Relaxed crystal structures

KLi2PS4 (I-42m), relaxed in r2SCAN:
{"group": "I-42m", "cell": {"a": 6.494, "c": 8.131}, "sites": [["K", "2a", 0, 0, 0], ["Li", "4d", 0, 0.5, 0.25], ["P", "2b", 0, 0, 0.5], ["S", "8i", 0.1834, 0.1834, 0.3558]]}

CdAl2SnP4 (I-42m), relaxed in r2SCAN:
{"group": "I-42m", "cell": {"a": 5.685, "c": 11.291}, "sites": [["Cd", "2a", 0, 0, 0], ["Al", "4d", 0, 0.5, 0.25], ["Sn", "2b", 0, 0, 0.5], ["P", "8i", 0.2469, 0.2469, 0.3643]]}

ZnIn2SiP4 (I-42m), relaxed in r2SCAN:
{"group": "I-42m", "cell": {"a": 5.631, "c": 11.19}, "sites": [["Zn", "2a", 0, 0, 0], ["In", "4d", 0, 0.5, 0.25], ["Si", "2b", 0, 0, 0.5], ["P", "8i", 0.2389, 0.2389, 0.3894]]}

In2GaAlP4 (I-4), relaxed in r2SCAN:
{"group": "I-4", "cell": {"a": 5.691, "c": 11.3}, "sites": [["In", "2a", 0, 0, 0], ["In", "2c", 0, 0.5, 0.25], ["Ga", "2b", 0, 0, 0.5], ["Al", "2d", 0, 0.5, 0.75], ["P", "8g", 0.2772, 0.2503, 0.1251]]}

In2GaAlP4 (Pc), relaxed in r2SCAN:
{"group": "Pn", "cell": {"a": 6.59, "b": 6.924, "c": 8.026, "beta": 89.97}, "sites": [["In", "2a", 0, 0.8372, 0.125], ["In", "2a", 0.0001, 0.3368, 0.377], ["Ga", "2a", -0.0004, 0.8293, 0.6268], ["Al", "2a", -0.0007, 0.3288, 0.8752], ["P", "2a", 0.3879, 0.8457, 0.1382], ["P", "2a", 0.3597, 0.8202, 0.6139], ["P", "2a", 0.3879, 0.3455, 0.3635], ["P", "2a", 0.3598, 0.3205, 0.8885]]}
